Relaxed surfaces of Ag2BeSiO4 (Pca21)

Miller indices refer to the conventional cell with roughly a = 10.2 Å, b = 5.0 Å, c = 14.4 Å. A slab's termination, or an adsorbate's site, needn't be the most stable one. Unless it was free, the lattice is the bulk crystal's, which may come from another functional.

A (101) slab (32 Ag, 16 Be, 64 O and 16 Si atoms), relaxed in r2SCAN with the first 60 atoms held:
128
Lattice="4.9116 0 0 0 17.5617 0 0 0 29.9982" pbc="T T F"
O 2.011 0.091 11.491
O 1.199 6.327 11.475
Be 2.411 7.436 11.496
Be 4.751 11.734 11.493
O 1.243 15.048 11.49
O 1.414 11.366 11.588
O 1.414 2.677 11.718
O 4.277 4.413 11.813
O 1.826 8.809 12.187
O 3.872 10.535 12.169
O 3.872 1.844 12.298
O 4.412 13.143 12.277
Si 2.292 1.458 12.354
Si 4.874 5.811 12.417
O 3.668 6.913 12.417
O 3.713 15.729 12.366
Si 2.292 10.349 12.511
Si 0.038 14.667 12.525
Ag 2.465 4.287 13.437
Ag 4.826 17.491 13.467
Ag 4.826 8.775 13.559
Ag 2.447 13.182 13.601
O 1.826 1.229 13.911
O 0.5 5.515 13.932
O 0.634 14.75 14.045
O 2.011 10.685 14.092
Ag 0.053 2.891 14.449
Ag 2.457 7.298 14.431
Ag 4.859 11.749 14.56
Ag 2.457 16.162 14.551
Be 2.411 1.402 15.438
Be 0.161 5.763 15.525
O 3.668 0.357 15.609
O 2.9 2.962 15.61
O 3.713 9.198 15.594
Be 2.501 10.306 15.615
Be 0.161 14.605 15.612
O 3.497 14.237 15.707
O 3.497 5.547 15.837
O 0.634 7.284 15.932
O 3.086 11.679 16.306
O 1.039 13.405 16.288
O 1.039 4.714 16.417
O 0.5 16.014 16.396
O 1.199 1.038 16.485
Si 2.62 4.329 16.473
Si 0.038 8.681 16.536
O 1.243 9.784 16.536
Si 2.62 13.219 16.63
Si 4.874 17.537 16.644
Ag 0.086 2.8 17.586
Ag 2.447 7.157 17.556
Ag 0.086 11.645 17.678
Ag 2.465 16.052 17.72
O 3.086 4.1 18.03
O 4.412 8.386 18.051
O 4.277 0.059 18.164
O 2.9 13.555 18.211
Ag 2.454 10.168 18.55
Ag 4.859 5.762 18.568
O 3.592 3.602 7.522
O 3.484 12.314 7.486
O 2.825 14.889 7.465
O 0.605 1.696 7.646
Be 2.449 13.422 7.583
Be 0.086 0.247 7.688
O 3.403 8.778 7.681
O 3.504 17.499 7.661
Be 2.525 4.656 7.76
Be 4.893 9.069 7.806
O 2.867 6.138 7.906
O 0.5 10.507 7.988
O 1.057 13.082 8.25
Si 2.604 16.279 8.229
Si 4.884 3.048 8.286
O 0.938 7.946 8.276
O 1.037 16.723 8.257
O 1.142 4.202 8.368
Si 2.531 7.637 8.418
Si 4.777 11.951 8.351
Ag 2.462 1.662 8.995
Ag 2.445 10.49 9.198
Ag 4.853 14.752 9.18
Ag 4.834 6.012 9.266
O 4.426 2.642 9.828
O 3.106 16.015 9.803
O 4.281 11.917 9.937
O 2.95 7.714 10.015
Ag 4.818 0.113 10.441
Ag 2.398 4.469 10.403
Ag 0.005 8.897 10.521
Ag 2.455 13.297 10.489
Be 2.494 16.119 11.309
Be 4.75 2.895 11.392
Ag 0.084 14.646 18.61
Ag 2.464 1.481 18.711
Be 2.498 4.25 19.545
Be 4.721 8.663 19.618
O 1.204 3.273 19.718
O 2.076 5.856 19.722
O 1.282 12.075 19.718
Be 2.457 13.205 19.728
Be 4.771 17.476 19.701
O 1.425 17.055 19.779
O 1.359 8.426 19.956
O 4.31 10.205 20.022
O 3.903 16.202 20.342
O 4.439 1.287 20.526
O 1.845 14.526 20.535
Si 2.224 7.222 20.622
O 3.79 7.721 20.645
O 3.694 3.864 20.682
Si 0.046 11.572 20.654
O 3.753 12.686 20.676
Si 2.315 16.091 20.732
Si 0.055 2.799 20.797
Ag 4.624 5.719 21.522
Ag 2.612 10.189 21.656
Ag 4.726 14.448 21.891
O 1.673 6.931 22.147
O 0.597 11.22 22.173
O 0.731 2.884 22.304
O 2.17 16.525 22.328
Ag 1.789 1.057 22.404
Ag 0.27 8.864 22.42
Ag 2.054 4.662 22.465
Ag 2.198 13.006 22.564
Ag 4.428 17.164 22.607

A (302) slab (64 Ag, 32 Be, 128 O and 32 Si atoms), relaxed in r2SCAN with the first 141 atoms held:
256
Lattice="4.9116 0 0 0 47.6613 0 0 0 29.4423" pbc="T T F"
Si 0.038 3.792 11.639
Ag 0.053 15.748 11.618
O 0.5 18.422 11.562
Be 4.751 33.572 11.657
Ag 0.053 39.635 11.741
Ag 0.086 45.48 11.657
O 1.243 4.879 11.83
O 3.497 9.408 11.783
Be 0.161 9.787 11.753
Ag 4.826 21.696 11.759
Si 0.038 27.679 11.758
O 3.713 28.753 11.786
O 4.277 42.68 11.752
O 3.086 6.785 11.93
O 1.414 33.306 11.927
O 1.039 8.489 12.211
O 3.668 13.051 12.323
Be 2.411 14.11 12.335
Si 2.292 31.996 12.342
O 4.277 35 12.32
O 1.199 36.944 12.318
O 3.086 46.683 12.318
Ag 2.447 2.115 12.381
Ag 2.457 20.091 12.362
O 3.872 32.385 12.354
Si 2.62 8.246 12.516
Be 2.411 38.032 12.53
Ag 2.454 43.984 12.495
O 2.011 23.486 12.613
Ag 2.447 26.03 12.562
O 0.5 11.039 12.769
O 2.9 15.617 12.774
Ag 4.859 0.566 13.136
O 4.412 3.24 13.08
Be 0.161 18.39 13.174
Ag 4.826 30.298 13.175
Si 4.874 36.272 13.157
Ag 0.086 6.515 13.277
Si 4.874 12.497 13.276
O 1.199 13.571 13.303
Ag 4.859 24.453 13.259
O 0.634 27.498 13.27
O 3.668 37.358 13.347
O 1.414 41.887 13.3
Be 4.751 42.266 13.271
O 3.497 18.124 13.445
O 1.826 39.265 13.448
O 3.872 40.968 13.729
O 0.634 19.818 13.838
O 3.713 21.762 13.836
O 1.826 31.501 13.836
O 1.243 45.531 13.841
Ag 2.454 4.909 13.88
Si 2.62 16.814 13.86
O 1.039 17.203 13.871
Ag 2.465 34.594 13.899
Be 2.501 46.59 13.853
Be 2.501 22.85 14.048
Ag 2.457 28.802 14.013
Si 2.292 40.725 14.034
O 2.9 8.304 14.131
Ag 2.465 10.848 14.079
O 2.011 0.435 14.292
O 4.412 43.518 14.286
O 0.5 35.719 14.598
Be 4.751 3.209 14.692
Ag 0.086 15.116 14.693
Si 0.038 21.09 14.674
Ag 0.053 33.045 14.654
Ag 0.053 9.272 14.777
O 4.277 12.316 14.787
O 3.497 26.705 14.818
Be 0.161 27.084 14.789
Ag 4.826 38.994 14.794
Si 0.038 44.976 14.794
O 3.713 46.05 14.821
O 1.243 22.176 14.865
O 1.414 2.942 14.963
O 3.086 24.083 14.966
O 1.039 25.786 15.246
Si 2.292 1.632 15.378
O 3.872 2.022 15.389
O 4.277 4.636 15.356
O 1.199 6.58 15.354
O 3.086 16.32 15.354
Ag 2.447 19.412 15.416
O 3.668 30.349 15.358
Be 2.411 31.408 15.37
Ag 2.457 37.388 15.397
Ag 2.454 13.62 15.531
Be 2.411 7.668 15.566
Si 2.62 25.543 15.551
O 2.011 40.783 15.649
Ag 2.447 43.327 15.597
O 0.5 28.336 15.804
O 2.9 32.914 15.81
O 4.412 20.537 16.115
Si 4.874 5.908 16.192
Ag 4.859 17.863 16.171
Be 0.161 35.688 16.21
Ag 4.826 47.595 16.21
O 1.414 11.523 16.336
Be 4.751 11.902 16.306
Ag 0.086 23.812 16.312
Si 4.874 29.794 16.311
O 1.199 30.868 16.339
Ag 4.859 41.751 16.294
O 0.634 44.795 16.305
O 3.668 6.994 16.383
O 1.826 8.901 16.484
O 3.497 35.421 16.48
O 3.872 10.604 16.764
O 1.826 1.138 16.871
Ag 2.465 4.231 16.934
O 1.243 15.167 16.876
Be 2.501 16.226 16.888
Ag 2.454 22.207 16.915
Si 2.62 34.111 16.895
O 1.039 34.501 16.907
O 0.634 37.115 16.873
O 3.713 39.059 16.871
Ag 2.457 46.099 17.048
Si 2.292 10.361 17.069
Ag 2.465 28.145 17.115
Be 2.501 40.147 17.083
O 2.9 25.601 17.166
O 4.412 13.154 17.322
O 2.011 17.732 17.327
O 0.5 5.356 17.633
Ag 0.053 2.681 17.689
Be 4.751 20.506 17.728
Ag 0.086 32.413 17.728
Si 0.038 38.387 17.71
Ag 4.826 8.63 17.83
Si 0.038 14.612 17.829
Ag 0.053 26.569 17.812
O 4.277 29.613 17.823
Be 0.161 44.381 17.824
O 3.713 15.686 17.857
O 1.243 39.473 17.901
O 3.497 44.003 17.853
O 1.397 6.925 7.24
Be 4.909 7.38 7.593
O 2.097 4.307 7.834
O 3.89 6.231 7.794
O 1.477 10.686 7.828
Ag 4.802 4.158 8.024
Si 2.319 5.924 8.083
Be 2.472 11.798 8.145
O 4.543 8.768 8.218
O 2.053 13.248 8.434
O 3.894 11.357 8.615
Si 0.183 10.245 8.658
O 1.364 15.862 8.833
O 3.536 39.504 8.781
Be 4.794 16.203 8.989
Be 0.034 39.961 9.098
Ag 2.673 2.752 9.277
Ag 2.484 8.675 9.327
Si 2.261 14.595 9.296
O 3.83 15.034 9.34
O 4.309 17.637 9.309
O 1.253 19.607 9.346
O 2.819 36.86 9.295
O 1.045 38.804 9.307
O 3.491 43.29 9.345
Ag 0.125 36.716 9.49
Si 2.612 38.474 9.592
O 2.008 6.228 9.672
O 0.419 41.357 9.69
Be 2.469 44.38 9.653
Be 2.297 20.592 9.842
O 2.86 45.861 9.832
Ag 4.894 12.935 9.901
Si 4.895 18.954 10.075
O 0.656 10.175 10.247
Si 4.778 42.824 10.177
O 1.068 43.932 10.184
O 3.487 0.808 10.349
Ag 4.871 7.084 10.305
O 3.701 20.052 10.29
O 1.414 24.634 10.36
Be 0.091 1.066 10.539
Ag 2.354 17.413 10.47
O 1.897 21.952 10.467
Be 4.855 24.898 10.616
O 0.624 2.498 10.802
O 3.71 4.441 10.819
O 1.76 14.213 10.841
O 3.891 23.697 10.753
Ag 2.26 35.352 10.82
Ag 2.463 41.24 10.802
Si 2.617 47.114 10.78
O 1.055 47.585 10.833
O 1.265 28.215 10.885
Be 2.518 5.537 11.018
Ag 2.478 11.48 10.984
Si 2.303 23.452 10.974
Be 2.328 29.253 11.203
O 2.924 38.721 11.189
O 4.382 26.218 11.298
O 2.006 30.752 11.373
O 1.384 20.255 17.978
O 3.092 41.353 18.119
O 4.43 22.122 18.16
O 1.032 43.039 18.243
Ag 2.648 31.146 18.272
O 3.712 0.096 18.397
Be 2.402 1.065 18.401
Ag 2.482 6.974 18.412
Si 2.249 18.959 18.411
Be 2.463 24.716 18.406
O 3.102 33.581 18.386
Ag 2.389 36.845 18.426
O 3.809 19.434 18.506
Ag 2.432 13.106 18.569
O 0.992 24.348 18.613
Si 2.624 42.86 18.598
O 2.078 10.414 18.722
O 0.484 45.647 18.843
O 2.771 2.657 18.854
Ag 4.683 35.354 18.942
Ag 4.831 11.42 19.117
Ag 4.552 17.381 19.123
Be 0.165 5.472 19.207
Si 4.79 23.295 19.228
O 4.389 37.803 19.153
O 0.697 14.355 19.324
Ag 0.234 41.014 19.391
Si 4.855 47.086 19.376
O 1.207 0.508 19.461
O 3.528 5.159 19.469
O 3.469 24.23 19.451
O 0.448 7.07 19.592
Ag 2.79 39.454 19.819
Si 2.634 3.891 19.948
Ag 1.906 16.143 19.856
O 1.725 18.431 19.894
Be 2.545 9.58 19.974
O 1.09 4.414 20.083
O 4.034 9.318 20.2
O 2.764 43.006 20.248
Ag 0.289 2.259 20.532
Ag 0.769 20.426 20.47
Ag 0.49 43.57 20.623
O 0.266 22.585 20.66
Ag 3.14 45.07 20.657
Si 0.188 8.191 20.754
Ag 2.524 22.588 20.809
O 4.161 46.91 20.868
O 1.567 9.018 20.995
Ag 2.89 1.022 21.307
O 3.225 3.344 21.393
Ag 4.28 5.256 21.972
O 4.726 7.418 22.152
Ag 2.45 7.315 22.297

A (100) slab (16 Ag, 8 Be, 32 O and 8 Si atoms), relaxed in r2SCAN:
64
Lattice="4.9116 0 0 0 14.4079 0 0 0 26.458" pbc="T T F"
Ag 2.421 11.415 5.799
O 4.651 11.222 6.142
O 1.321 13.298 6.495
Ag 3.961 9.421 7.076
Si 0.087 12.47 7.16
Be 2.379 14.165 7.233
O 3.751 13.481 7.433
O 2.035 1.052 7.969
O 3.009 7.948 8.413
O 0.568 11.901 8.617
Si 2.323 1.875 9.316
Ag 0.092 7.225 9.326
Ag 4.86 0.003 9.385
O 1.467 3.286 9.438
Ag 2.405 5.646 9.379
O 3.898 2.273 9.489
O 1.036 9.38 9.55
O 3.505 10.382 9.523
Si 2.618 9.023 9.61
Ag 2.517 12.556 9.585
Be 4.866 3.431 9.702
Be 0.16 10.758 9.676
O 4.34 4.74 10.389
O 1.875 0.914 10.586
O 3 8.321 11.041
O 0.46 11.365 11.216
O 1.205 6.393 11.412
O 3.661 13.421 11.441
Si 4.879 5.402 11.814
Be 2.448 0.046 11.864
Ag 2.551 3.497 11.887
Ag 0.112 1.698 11.958
Ag 0.108 8.908 11.993
Be 2.444 7.254 12.105
Ag 2.559 10.702 12.073
Si 4.883 12.604 12.152
O 3.663 6.225 12.527
O 1.202 13.6 12.558
O 0.446 4.158 12.748
O 3.008 1.116 12.92
O 1.869 8.127 13.373
O 4.342 11.936 13.574
Be 0.154 3.545 14.292
Be 4.866 10.631 14.27
Si 2.616 1.81 14.352
O 1.035 2.17 14.403
Ag 2.513 5.341 14.362
O 3.503 3.167 14.455
O 3.895 9.475 14.483
O 1.464 10.488 14.544
Ag 0.091 0.015 14.645
Ag 4.86 7.204 14.581
Ag 2.4 12.839 14.578
Si 2.321 9.075 14.653
O 0.574 4.684 15.348
O 2.996 0.729 15.547
O 2.032 8.237 15.99
O 3.745 6.258 16.527
Be 2.375 6.944 16.73
Si 0.085 5.252 16.803
Ag 3.956 2.2 16.882
O 1.315 6.083 17.471
O 4.647 4.001 17.818
Ag 2.413 4.194 18.158

A (100) slab with H added as an adsorbate (16 Ag, 8 Be, 1 H, 32 O and 8 Si atoms, net moment 1 μB), relaxed in r2SCAN with the first 22 atoms held:
65
Lattice="4.9116 0 0 0 14.4079 0 0 0 26.458" pbc="T T F"
Ag 2.421 11.415 5.799
O 4.651 11.222 6.142
O 1.321 13.298 6.495
Ag 3.961 9.421 7.076
Si 0.087 12.47 7.16
Be 2.379 14.165 7.233
O 3.751 13.481 7.433
O 2.035 1.052 7.969
O 3.009 7.948 8.413
O 0.568 11.901 8.617
Si 2.323 1.875 9.316
Ag 0.092 7.225 9.326
Ag 4.86 0.003 9.385
O 1.467 3.286 9.438
Ag 2.405 5.646 9.379
O 3.898 2.273 9.489
O 1.036 9.38 9.55
O 3.505 10.382 9.523
Si 2.618 9.023 9.61
Ag 2.517 12.556 9.585
Be 4.866 3.431 9.702
Be 0.16 10.758 9.676
O 4.316 4.685 10.484
O 1.879 0.909 10.569
O 2.987 8.286 11.026
O 0.461 11.374 11.212
O 3.712 13.465 11.41
O 1.151 6.382 11.464
Be 2.483 0.064 11.838
Ag 2.467 3.455 11.893
Si 4.835 5.386 11.896
Ag 0.169 1.652 11.975
Ag 0.096 8.952 11.958
Ag 2.604 10.814 12.033
Be 2.415 7.253 12.113
Si 0.024 12.658 12.131
O 1.269 13.622 12.506
O 3.597 6.211 12.578
O 3.033 1.223 12.841
O 0.39 4.205 12.925
O 1.876 8.163 13.382
O 4.398 12.019 13.562
Be 0.015 10.708 14.206
Ag 2.474 5.198 14.334
O 3.958 9.539 14.336
Si 2.615 1.663 14.357
O 1.031 2.067 14.37
Be 0.14 3.423 14.409
Ag 0.068 7.267 14.5
O 1.526 10.557 14.504
Si 2.397 9.149 14.606
O 3.503 3 14.711
Ag 2.38 12.726 14.745
Ag 0.114 14.231 14.881
O 2.87 0.424 15.395
O 0.668 4.382 15.621
O 2.192 8.375 15.987
O 3.896 6.362 16.287
Be 2.512 7.032 16.629
Si 0.196 5.401 16.801
Ag 0.12 1.769 16.873
Ag 2.541 3.162 16.995
O 1.466 6.185 17.366
O 4.454 4.386 17.976
H 4.161 4.824 18.783

A (100) slab with H added as an adsorbate (16 Ag, 8 Be, 1 H, 32 O and 8 Si atoms, net moment 1 μB), relaxed in r2SCAN with the first 22 atoms held:
65
Lattice="4.9116 0 0 0 14.4079 0 0 0 26.458" pbc="T T F"
Ag 2.421 11.415 5.799
O 4.651 11.222 6.142
O 1.321 13.298 6.495
Ag 3.961 9.421 7.076
Si 0.087 12.47 7.16
Be 2.379 14.165 7.233
O 3.751 13.481 7.433
O 2.035 1.052 7.969
O 3.009 7.948 8.413
O 0.568 11.901 8.617
Si 2.323 1.875 9.316
Ag 0.092 7.225 9.326
Ag 4.86 0.003 9.385
O 1.467 3.286 9.438
Ag 2.405 5.646 9.379
O 3.898 2.273 9.489
O 1.036 9.38 9.55
O 3.505 10.382 9.523
Si 2.618 9.023 9.61
Ag 2.517 12.556 9.585
Be 4.866 3.431 9.702
Be 0.16 10.758 9.676
O 4.341 4.758 10.335
O 1.917 0.975 10.657
O 2.993 8.341 11.052
O 0.439 11.345 11.207
O 1.196 6.417 11.355
O 3.613 13.393 11.418
Ag 2.573 3.512 11.826
Si 4.875 5.424 11.756
Be 2.413 14.4 11.921
Ag 0.009 1.601 11.966
Ag 0.108 8.905 11.994
Be 2.435 7.247 12.079
Ag 2.517 10.676 12.082
Si 4.835 12.578 12.133
O 3.652 6.215 12.479
O 1.129 13.59 12.523
O 0.478 4.181 12.662
O 3.027 0.848 13.177
O 1.836 8.046 13.377
O 4.271 11.886 13.537
Be 0.093 3.608 14.14
O 3.422 3.246 14.194
Si 2.546 1.904 14.31
O 0.949 2.183 14.294
Be 4.774 10.585 14.266
Ag 2.436 5.444 14.374
O 3.801 9.444 14.516
O 1.362 10.396 14.523
Ag 4.77 7.216 14.579
Ag 2.298 12.674 14.573
Si 2.238 9.008 14.664
Ag 0.008 14.173 14.887
O 0.481 4.684 15.256
O 2.909 1.265 15.847
H 2.508 0.388 16.007
O 1.939 8.17 15.999
O 3.706 6.252 16.521
Ag 0.278 2.037 16.654
Si 0.015 5.204 16.749
Be 2.311 6.88 16.741
O 1.284 5.953 17.427
O 4.531 3.897 17.656
Ag 2.323 3.857 17.774

A (100) slab with H added as an adsorbate (16 Ag, 8 Be, 1 H, 32 O and 8 Si atoms, net moment 1 μB), relaxed in r2SCAN with the first 22 atoms held:
65
Lattice="4.9116 0 0 0 14.4079 0 0 0 26.458" pbc="T T F"
Ag 2.421 11.415 5.799
O 4.651 11.222 6.142
O 1.321 13.298 6.495
Ag 3.961 9.421 7.076
Si 0.087 12.47 7.16
Be 2.379 14.165 7.233
O 3.751 13.481 7.433
O 2.035 1.052 7.969
O 3.009 7.948 8.413
O 0.568 11.901 8.617
Si 2.323 1.875 9.316
Ag 0.092 7.225 9.326
Ag 4.86 0.003 9.385
O 1.467 3.286 9.438
Ag 2.405 5.646 9.379
O 3.898 2.273 9.489
O 1.036 9.38 9.55
O 3.505 10.382 9.523
Si 2.618 9.023 9.61
Ag 2.517 12.556 9.585
Be 4.866 3.431 9.702
Be 0.16 10.758 9.676
O 4.352 4.765 10.326
O 1.879 0.899 10.575
O 2.984 8.329 11.052
O 0.465 11.376 11.218
O 1.141 6.435 11.441
O 3.673 13.436 11.49
Si 4.842 5.389 11.771
Be 2.447 0.062 11.884
Ag 2.494 3.408 11.863
Ag 0.129 1.598 12.034
Ag 0.127 9.005 11.959
Be 2.418 7.26 12.095
Ag 2.58 10.792 12.099
Si 4.908 12.62 12.184
O 3.584 6.168 12.469
O 1.221 13.615 12.562
O 0.377 4.145 12.716
O 2.955 1.24 12.898
O 1.944 8.087 13.442
O 4.387 11.894 13.585
Ag 4.858 7.146 14.242
Be 0.109 3.591 14.275
Ag 2.524 5.213 14.291
Be 0.035 10.618 14.289
Si 2.609 1.802 14.407
O 1.053 2.295 14.476
O 4.003 9.423 14.51
O 3.524 3.139 14.621
O 1.546 10.453 14.589
Si 2.416 9.06 14.684
Ag 2.439 12.884 14.67
Ag 0.126 14.336 15.094
O 0.391 4.964 15.198
O 2.875 0.607 15.49
O 2.225 8.233 16.068
Be 2.768 6.997 16.743
Si 0.456 5.285 16.797
Ag 0.331 2.007 16.903
H 0.024 7.531 16.944
O 4.371 6.741 16.967
O 1.928 5.824 17.164
Ag 2.743 3.256 17.332
O 4.804 4.128 17.723

A (100) slab with H added as an adsorbate (16 Ag, 8 Be, 1 H, 32 O and 8 Si atoms, net moment 1 μB), relaxed in r2SCAN with the first 22 atoms held:
65
Lattice="4.9116 0 0 0 14.4079 0 0 0 26.458" pbc="T T F"
Ag 2.421 11.415 5.799
O 4.651 11.222 6.142
O 1.321 13.298 6.495
Ag 3.961 9.421 7.076
Si 0.087 12.47 7.16
Be 2.379 14.165 7.233
O 3.751 13.481 7.433
O 2.035 1.052 7.969
O 3.009 7.948 8.413
O 0.568 11.901 8.617
Si 2.323 1.875 9.316
Ag 0.092 7.225 9.326
Ag 4.86 0.003 9.385
O 1.467 3.286 9.438
Ag 2.405 5.646 9.379
O 3.898 2.273 9.489
O 1.036 9.38 9.55
O 3.505 10.382 9.523
Si 2.618 9.023 9.61
Ag 2.517 12.556 9.585
Be 4.866 3.431 9.702
Be 0.16 10.758 9.676
O 4.377 4.793 10.284
O 1.884 0.913 10.593
O 2.964 8.364 11.081
O 0.449 11.354 11.216
O 1.151 6.469 11.428
O 3.674 13.437 11.455
Si 4.869 5.397 11.738
Be 2.44 0.04 11.891
Ag 2.554 3.388 11.87
Ag 0.137 8.991 11.944
Ag 0.127 1.58 12.078
Be 2.431 7.244 12.087
Ag 2.558 10.805 12.077
Si 4.885 12.604 12.169
O 3.607 6.168 12.43
O 0.44 4.149 12.65
O 1.217 13.566 12.557
O 2.963 1.144 12.964
O 1.966 8.013 13.517
O 4.276 11.867 13.534
Be 0.16 3.633 14.213
Ag 4.758 7.172 14.246
Ag 2.547 5.284 14.338
Be 4.82 10.642 14.315
Si 2.645 1.86 14.412
O 3.544 3.22 14.45
O 1.075 2.314 14.47
O 1.409 10.425 14.561
Si 2.331 9.112 14.656
O 3.895 9.468 14.697
Ag 2.551 13.114 14.674
O 0.465 4.947 15.147
Ag 0.181 14.324 15.219
O 3.013 0.856 15.647
O 2.043 8.321 16.172
H 1.103 8.299 16.426
Si 0.275 5.419 16.719
O 4.222 6.76 16.655
Ag 0.088 2.154 16.781
Be 2.735 6.929 16.785
O 1.739 5.911 17.234
Ag 2.507 3.513 17.251
O 4.643 4.198 17.62

A (100) slab with H added as an adsorbate (16 Ag, 8 Be, 1 H, 32 O and 8 Si atoms, net moment 1 μB), relaxed in r2SCAN with the first 22 atoms held:
65
Lattice="4.9116 0 0 0 14.4079 0 0 0 26.458" pbc="T T F"
Ag 2.421 11.415 5.799
O 4.651 11.222 6.142
O 1.321 13.298 6.495
Ag 3.961 9.421 7.076
Si 0.087 12.47 7.16
Be 2.379 14.165 7.233
O 3.751 13.481 7.433
O 2.035 1.052 7.969
O 3.009 7.948 8.413
O 0.568 11.901 8.617
Si 2.323 1.875 9.316
Ag 0.092 7.225 9.326
Ag 4.86 0.003 9.385
O 1.467 3.286 9.438
Ag 2.405 5.646 9.379
O 3.898 2.273 9.489
O 1.036 9.38 9.55
O 3.505 10.382 9.523
Si 2.618 9.023 9.61
Ag 2.517 12.556 9.585
Be 4.866 3.431 9.702
Be 0.16 10.758 9.676
O 4.312 4.683 10.478
O 1.88 0.921 10.578
O 2.992 8.286 11.026
O 0.46 11.375 11.205
O 1.164 6.369 11.448
O 3.729 13.487 11.406
Be 2.483 0.056 11.837
Ag 2.467 3.431 11.862
Si 4.845 5.381 11.882
Ag 0.181 1.581 12.043
Ag 0.094 8.976 11.963
Be 2.412 7.258 12.104
Ag 2.586 10.828 12.057
Si 0.018 12.651 12.144
O 1.281 13.602 12.49
O 3.612 6.212 12.568
O 3.013 1.226 12.864
O 0.402 4.196 12.905
O 1.855 8.132 13.376
O 4.352 11.987 13.535
Be 4.863 10.696 14.218
Ag 2.462 5.263 14.283
Si 2.636 1.699 14.372
O 1.06 2.113 14.447
Be 0.158 3.469 14.392
O 3.897 9.523 14.382
Ag 4.895 7.288 14.48
O 1.455 10.519 14.509
Ag 2.312 12.812 14.528
Si 2.332 9.129 14.613
O 3.53 3.034 14.722
O 2.969 0.457 15.409
O 0.675 4.488 15.572
O 2.107 8.334 15.985
Ag 0.083 1.365 16.418
O 3.89 6.406 16.372
Be 2.489 7.042 16.678
Si 0.192 5.431 16.813
Ag 2.451 3.461 16.938
O 1.473 6.155 17.43
Ag 2.506 0.784 17.548
O 4.474 4.333 17.93
H 4.344 4.682 18.817

A (100) slab with H added as an adsorbate (16 Ag, 8 Be, 1 H, 32 O and 8 Si atoms, net moment 1 μB), relaxed in r2SCAN with the first 22 atoms held:
65
Lattice="4.9116 0 0 0 14.4079 0 0 0 26.458" pbc="T T F"
Ag 2.421 11.415 5.799
O 4.651 11.222 6.142
O 1.321 13.298 6.495
Ag 3.961 9.421 7.076
Si 0.087 12.47 7.16
Be 2.379 14.165 7.233
O 3.751 13.481 7.433
O 2.035 1.052 7.969
O 3.009 7.948 8.413
O 0.568 11.901 8.617
Si 2.323 1.875 9.316
Ag 0.092 7.225 9.326
Ag 4.86 0.003 9.385
O 1.467 3.286 9.438
Ag 2.405 5.646 9.379
O 3.898 2.273 9.489
O 1.036 9.38 9.55
O 3.505 10.382 9.523
Si 2.618 9.023 9.61
Ag 2.517 12.556 9.585
Be 4.866 3.431 9.702
Be 0.16 10.758 9.676
O 4.308 4.678 10.484
O 1.881 0.926 10.582
O 2.989 8.282 11.025
O 0.458 11.378 11.206
O 3.723 13.485 11.406
O 1.145 6.378 11.45
Be 2.481 0.056 11.837
Ag 2.462 3.433 11.862
Si 4.829 5.387 11.887
Ag 0.172 1.575 12.036
Ag 0.084 8.99 11.967
Be 2.399 7.259 12.103
Ag 2.58 10.831 12.063
Si 0.014 12.654 12.145
O 1.274 13.61 12.489
O 3.59 6.207 12.571
O 3.013 1.217 12.873
O 0.398 4.211 12.916
O 1.846 8.142 13.37
O 4.354 11.993 13.539
Be 4.861 10.702 14.224
Ag 2.425 5.26 14.283
Si 2.615 1.705 14.369
O 1.035 2.103 14.435
Be 0.14 3.463 14.39
O 3.891 9.528 14.374
Ag 4.9 7.294 14.498
O 1.451 10.52 14.522
Ag 2.312 12.833 14.517
Si 2.329 9.131 14.613
O 3.501 3.051 14.7
O 2.947 0.485 15.433
O 0.65 4.454 15.598
O 2.11 8.316 15.975
Ag 0.073 1.32 16.402
O 3.929 6.426 16.386
Be 2.517 7.032 16.671
Si 0.211 5.427 16.83
Ag 2.493 3.486 16.928
O 1.516 6.131 17.429
Ag 2.494 0.841 17.588
O 4.49 4.362 17.976
H 4.323 4.764 18.834

A (100) slab with H added as an adsorbate (16 Ag, 8 Be, 1 H, 32 O and 8 Si atoms, net moment 1 μB), relaxed in r2SCAN with the first 22 atoms held:
65
Lattice="4.9116 0 0 0 14.4079 0 0 0 26.458" pbc="T T F"
Ag 2.421 11.415 5.799
O 4.651 11.222 6.142
O 1.321 13.298 6.495
Ag 3.961 9.421 7.076
Si 0.087 12.47 7.16
Be 2.379 14.165 7.233
O 3.751 13.481 7.433
O 2.035 1.052 7.969
O 3.009 7.948 8.413
O 0.568 11.901 8.617
Si 2.323 1.875 9.316
Ag 0.092 7.225 9.326
Ag 4.86 0.003 9.385
O 1.467 3.286 9.438
Ag 2.405 5.646 9.379
O 3.898 2.273 9.489
O 1.036 9.38 9.55
O 3.505 10.382 9.523
Si 2.618 9.023 9.61
Ag 2.517 12.556 9.585
Be 4.866 3.431 9.702
Be 0.16 10.758 9.676
O 4.317 4.691 10.475
O 1.88 0.908 10.568
O 2.988 8.287 11.027
O 0.46 11.371 11.213
O 3.714 13.464 11.411
O 1.156 6.38 11.463
Be 2.484 0.063 11.84
Ag 2.466 3.454 11.89
Si 4.837 5.385 11.889
Ag 0.172 1.645 11.979
Ag 0.097 8.953 11.959
Ag 2.603 10.81 12.035
Be 2.416 7.254 12.113
Si 0.024 12.655 12.133
O 1.272 13.617 12.506
O 3.603 6.212 12.574
O 3.035 1.225 12.84
O 0.386 4.195 12.909
O 1.876 8.162 13.381
O 4.397 12.016 13.563
Be 0.011 10.707 14.214
Ag 2.483 5.201 14.323
O 3.952 9.54 14.35
Si 2.622 1.666 14.358
O 1.04 2.071 14.374
Be 0.145 3.424 14.401
Ag 0.054 7.271 14.496
O 1.522 10.554 14.509
Si 2.39 9.146 14.61
O 3.513 2.999 14.717
Ag 2.38 12.727 14.735
Ag 0.126 14.237 14.9
O 2.88 0.424 15.395
O 0.674 4.405 15.593
O 2.177 8.368 15.988
O 3.888 6.364 16.295
Be 2.503 7.03 16.635
Si 0.192 5.401 16.79
Ag 0.056 1.786 16.881
Ag 2.482 3.176 16.994
O 1.459 6.176 17.372
O 4.452 4.357 17.942
H 4.222 4.759 18.786
